Relaxed point defects in SnGe3O8 (Immm)

Each is one defect in a periodic cell, named by the atoms that it adds and removes. Nearby atoms may have rearranged, and its site needn't be the most stable one. Unless it was free, the lattice is the bulk crystal's, which may come from another functional.

Rh in place of one Sn atom (Ge24O64RhSn7, charge +1, atomic moments summing to 1.9 μB), loosely relaxed in HSE06:
96
Lattice="5.9144 6.3218 -6.4235 5.9144 6.3218 6.4235 5.9144 -6.3218 -6.4235" pbc="T T T"
Ge 10.352 -0.001 -9.65
O 10.451 1.892 -9.655
O 13.212 1.892 -9.657
O 8.876 -0.001 -8.427
O 8.859 3.184 -7.614
O 11.832 3.16 -7.644
O 14.804 3.185 -7.615
Ge 7.393 -3.149 -6.426
O 7.493 -1.26 -6.425
O 10.262 -1.264 -6.426
Sn 5.917 -0.001 -6.426
Ge 8.876 -0.002 -6.426
O 7.493 1.257 -6.425
O 10.262 1.261 -6.426
Ge 7.393 3.146 -6.425
Ge 10.336 3.168 -6.426
Ge 13.328 3.168 -6.426
O 7.409 5.103 -6.426
O 10.248 5.064 -6.426
O 13.415 5.063 -6.425
O 16.256 5.107 -6.426
O 5.917 -3.15 -5.205
O 5.917 3.147 -5.206
O 8.86 3.184 -5.237
O 11.832 3.16 -5.207
O 14.804 3.186 -5.237
O 5.917 6.32 -4.512
O 5.918 -0.001 -4.407
O 8.876 -0.001 -4.425
O 8.868 6.32 -4.447
O 11.832 6.32 -4.41
O 14.797 6.321 -4.447
Sn 2.961 -3.162 -3.214
Ge 5.917 -3.158 -3.21
O 4.53 -1.901 -3.209
O 7.305 -1.901 -3.21
Ge 4.456 -0.002 -3.213
Ge 7.379 -0.002 -3.213
Ge 10.352 -0.001 -3.202
O 4.53 1.898 -3.209
O 7.305 1.898 -3.21
O 10.451 1.892 -3.195
O 13.213 1.892 -3.196
Sn 2.961 3.16 -3.214
Ge 5.917 3.155 -3.209
Sn 8.874 3.16 -3.214
Ge 11.832 3.164 -3.219
O 4.537 4.427 -3.232
O 7.298 4.427 -3.233
O 10.444 4.42 -3.218
O 13.22 4.421 -3.219
Ge 7.398 6.32 -3.227
Ge 10.371 6.32 -3.214
Ge 13.293 6.321 -3.215
O 10.444 8.22 -3.218
O 13.22 8.22 -3.219
O 5.918 6.32 -2.063
O 2.953 -0.002 -1.981
O 5.917 -0.001 -2.018
O 8.882 -0.001 -1.981
O 8.873 6.32 -2.003
O 11.832 6.321 -2.021
O 2.945 3.134 -1.191
O 8.89 3.134 -1.191
O 5.918 3.159 -1.221
O 11.832 3.172 -1.223
O 11.832 9.469 -1.222
Rh 0.007 0 -0.002
Ge 2.949 -0.002 -0.002
Sn 5.918 -0.001 -0.002
Ge 8.884 -0.001 -0.003
O 1.495 1.216 -0.003
O 10.34 1.213 -0.003
O 4.334 1.255 -0.002
O 7.501 1.256 -0.002
Ge 4.422 3.152 -0.002
Ge 7.413 3.152 -0.002
Ge 10.356 3.172 -0.002
O 7.487 5.058 -0.002
O 10.256 5.061 -0.003
Sn 5.918 6.321 -0.002
Ge 8.875 6.32 -0.003
O 7.488 7.583 -0.002
O 10.256 7.58 -0.003
Ge 10.356 9.47 -0.002
O 2.945 3.135 1.186
O 8.89 3.135 1.186
O 5.917 3.159 1.217
O 8.873 6.321 1.998
O 5.918 6.321 2.059
Sn 2.96 3.16 3.21
Ge 5.917 3.155 3.205
O 4.537 4.427 3.228
O 7.298 4.427 3.227
Ge 7.398 6.32 3.223
O 5.917 6.321 4.507

Rh in place of one Sn atom (Ge24O64RhSn7, atomic moments summing to 0.9 μB), loosely relaxed in HSE06:
96
Lattice="5.9144 6.3218 -6.4235 5.9144 6.3218 6.4235 5.9144 -6.3218 -6.4235" pbc="T T T"
Ge 10.364 -0.002 -9.666
O 10.45 1.896 -9.65
O 13.214 1.896 -9.651
O 8.88 -0.002 -8.424
O 8.869 3.172 -7.618
O 11.832 3.162 -7.646
O 14.795 3.172 -7.618
Ge 7.398 -3.178 -6.426
O 7.492 -1.267 -6.426
O 10.263 -1.264 -6.426
Sn 5.918 -0.001 -6.426
Ge 8.872 -0.001 -6.426
O 7.492 1.264 -6.425
O 10.264 1.261 -6.426
Ge 7.398 3.176 -6.426
Ge 10.338 3.168 -6.426
Ge 13.326 3.168 -6.426
O 7.441 5.085 -6.425
O 10.25 5.065 -6.426
O 13.413 5.064 -6.425
O 16.223 5.086 -6.426
O 5.917 -3.148 -5.204
O 5.917 3.145 -5.204
O 8.869 3.172 -5.234
O 11.832 3.162 -5.205
O 14.795 3.173 -5.234
O 5.916 6.32 -4.492
O 5.918 -0.002 -4.407
O 8.881 -0.001 -4.427
O 8.876 6.321 -4.437
O 11.832 6.32 -4.407
O 14.789 6.32 -4.437
Sn 2.961 -3.162 -3.214
Ge 5.917 -3.16 -3.219
O 4.531 -1.901 -3.212
O 7.304 -1.901 -3.213
Ge 4.451 -0.002 -3.215
Ge 7.383 -0.002 -3.215
Ge 10.364 -0.001 -3.186
O 4.531 1.898 -3.212
O 7.304 1.898 -3.213
O 10.45 1.896 -3.2
O 13.214 1.897 -3.202
Sn 2.961 3.16 -3.214
Ge 5.918 3.156 -3.219
Sn 8.874 3.159 -3.214
Ge 11.832 3.162 -3.209
O 4.536 4.423 -3.227
O 7.299 4.423 -3.228
O 10.445 4.421 -3.215
O 13.219 4.421 -3.216
Ge 7.384 6.32 -3.243
Ge 10.366 6.32 -3.213
Ge 13.298 6.32 -3.213
O 10.445 8.22 -3.215
O 13.219 8.22 -3.216
Ge 11.832 9.478 -3.209
O 5.918 6.321 -2.054
O 2.961 -0.001 -1.991
O 5.917 -0.001 -2.021
O 8.874 -0.002 -1.991
O 8.868 6.321 -2.001
O 11.832 6.321 -2.021
O 2.954 3.147 -1.194
O 8.881 3.147 -1.194
O 5.918 3.158 -1.222
O 11.832 3.174 -1.224
O 11.832 9.467 -1.224
Rh 0.006 -0.001 -0.002
Ge 2.93 -0.001 -0.002
Sn 5.918 -0.001 -0.002
Ge 8.903 -0.001 -0.002
O 1.527 1.235 -0.002
O 10.309 1.233 -0.003
O 4.335 1.255 -0.002
O 7.499 1.255 -0.002
Ge 10.351 3.143 -0.002
Ge 4.424 3.151 -0.002
Ge 7.412 3.151 -0.002
O 7.486 5.058 -0.002
O 10.258 5.055 -0.003
Sn 5.918 6.321 -0.002
Ge 8.878 6.32 -0.002
O 7.487 7.583 -0.002
O 10.258 7.587 -0.003
Ge 10.351 9.499 -0.002
O 2.954 3.148 1.189
O 8.88 3.147 1.19
O 5.917 3.158 1.218
O 5.918 6.321 2.05
O 8.869 6.321 1.996
Sn 2.96 3.16 3.21
O 4.536 4.423 3.223
O 7.3 4.423 3.222
Ge 7.385 6.321 3.238
O 5.917 6.321 4.487

Rh in place of one Sn atom (Ge24O64RhSn7, charge -1), loosely relaxed in HSE06:
96
Lattice="5.9144 6.3218 -6.4235 5.9144 6.3218 6.4235 5.9144 -6.3218 -6.4235" pbc="T T T"
Ge 10.384 -0.001 -9.673
O 10.447 1.904 -9.634
O 13.217 1.904 -9.635
O 8.883 -0.001 -8.421
O 8.875 3.164 -7.62
O 11.832 3.165 -7.646
Ge 7.402 -3.202 -6.426
O 7.49 -1.272 -6.426
O 10.261 -1.266 -6.426
Sn 5.917 -0.002 -6.426
Ge 8.87 -0.002 -6.426
O 7.49 1.269 -6.425
O 10.261 1.263 -6.426
Ge 7.402 3.199 -6.425
Ge 10.339 3.169 -6.426
Ge 13.325 3.168 -6.426
O 7.464 5.071 -6.425
O 10.252 5.065 -6.426
O 13.411 5.065 -6.425
O 16.2 5.073 -6.427
O 5.917 -3.146 -5.203
O 5.917 3.144 -5.203
O 8.875 3.163 -5.232
O 11.832 3.165 -5.205
O 14.788 3.165 -5.231
O 5.917 -0.002 -4.408
O 8.884 -0.001 -4.43
O 5.916 6.32 -4.431
O 8.876 6.321 -4.428
O 11.832 6.32 -4.404
O 14.788 6.32 -4.429
Ge 7.365 6.32 -3.25
Sn 2.961 -3.162 -3.214
Ge 5.918 -3.162 -3.226
O 4.532 -1.899 -3.214
O 7.304 -1.899 -3.215
Ge 4.446 -0.001 -3.217
Ge 7.388 -0.001 -3.218
Ge 10.384 -0.001 -3.178
O 4.532 1.896 -3.215
O 7.303 1.896 -3.216
O 10.446 1.904 -3.216
O 13.218 1.905 -3.217
Sn 2.962 3.159 -3.214
Ge 5.918 3.159 -3.224
Sn 8.874 3.159 -3.214
Ge 11.832 3.16 -3.204
O 4.533 4.415 -3.211
O 7.303 4.415 -3.212
O 10.446 4.423 -3.212
O 13.218 4.423 -3.213
Ge 10.36 6.32 -3.21
Ge 13.303 6.32 -3.211
O 10.446 8.218 -3.213
O 13.218 8.218 -3.214
Ge 11.832 9.481 -3.203
O 2.961 -0.001 -2
O 5.917 -0.001 -2.024
O 8.873 -0.002 -2
O 5.918 6.321 -2.026
O 8.865 6.321 -1.998
O 11.832 6.321 -2.021
O 2.96 3.155 -1.197
O 5.918 3.154 -1.222
O 8.874 3.155 -1.197
O 11.832 3.176 -1.225
O 8.874 9.486 -1.196
O 11.832 9.466 -1.225
Rh 0.007 0.001 -0.003
Ge 2.915 -0.001 -0.001
Sn 5.917 -0.001 -0.002
Ge 8.918 -0.001 -0.003
O 1.55 1.248 -0.001
O 10.285 1.247 -0.003
O 4.338 1.254 -0.002
O 7.496 1.254 -0.002
Ge 10.347 3.12 -0.002
Ge 4.424 3.15 -0.002
Ge 7.411 3.151 -0.002
O 10.26 5.05 -0.004
O 7.488 5.056 -0.002
Sn 5.918 6.321 -0.002
Ge 8.88 6.32 -0.002
O 7.489 7.585 -0.002
O 10.259 7.592 -0.003
Ge 10.348 9.521 -0.002
O 2.961 3.156 1.193
O 5.917 3.154 1.217
O 8.874 3.155 1.192
O 5.918 6.321 2.022
O 8.866 6.321 1.993
Sn 2.961 3.159 3.209
O 4.532 4.415 3.207
O 7.303 4.415 3.206
Ge 7.365 6.321 3.246
O 5.917 6.32 4.426
